Trigonal Nb2TaV3 from first principles

Nb2TaV3 was built from NbV2 (Fd-3m; itself a constructed crystal) by replacing 25% of the V by Ta in an ordered pattern.

How was it computed?
r2SCAN: meta-GGA DFT, gave the structure
HSE06: hybrid DFT, relaxed for itself
PBEsol: plane-wave DFT, relaxed for itself
SevenNet-0: machine-learned potential, relaxed for itself

Computing times, on virtual CPUs of a shared Intel Xeon server
Method | k-points | One run
r2SCAN | 10×10×10 | 2.8 min on 1 CPU
PBEsol | 10×10×10 | 1.8 min on 1 CPU
r2SCAN+D3(BJ)-ATM | 10×10×10 | 1.8 min on 1 CPU
HSE06 | 8×8×8 | 2 min on 8 CPUs
SevenNet-0 | n/a | under 1 s on 1 CPU
One run is the wall time to compute the 6-atom cell from scratch, at fixed geometry with those k-points, plus any analysis of its bands, orbitals and charges, which differs between methods.

HSE06 tends to make a metal's bands too wide and its moments too large, so a GGA is often nearer to measurement. The density of states is a broadened average over interpolated bands, and can be 20% or more from the value at the Fermi level itself.

Where are the atoms?
data_Nb2TaV3
_symmetry_space_group_name_H-M 'R-3m'
_symmetry_Int_Tables_number 166
_cell_length_a 5.092
_cell_length_b 5.092
_cell_length_c 12.84
_cell_angle_alpha 90
_cell_angle_beta 90
_cell_angle_gamma 120
loop_
_atom_site_label
_atom_site_fract_x
_atom_site_fract_y
_atom_site_fract_z
Ta1 0 0 0.5
V1 0 0.5 0
Nb1 0 0 0.124

What is known of its stability?
At 0 K, r2SCAN finds no imaginary vibration at the zone centre. Its r2SCAN energy of mixing from NbV2 and NbTa2 in the Fd-3m structure is +10 meV/atom.

What does the calculation predict?
Formation energy (eV/atom): r2SCAN gives 0.008, HSE06 gives −0.022, PBEsol gives 0.022, SevenNet-0 gives 0.055
Volume per atom (Å³): r2SCAN gives 16.02, HSE06 gives 15.81, PBEsol gives 15.66, SevenNet-0 gives 16.15
Bulk modulus (GPa): PBEsol gives 197, SevenNet-0 gives 193
Density of states within 0.4 eV of E_F (states/eV per atom): r2SCAN gives 1.23, HSE06 gives 0.96, PBEsol gives 1.21
Shear modulus (GPa): PBEsol gives 44, SevenNet-0 gives 40
Debye temperature from elasticity (K): PBEsol gives 293, SevenNet-0 gives 282

It has no band gap in r2SCAN. It has none in HSE06 either.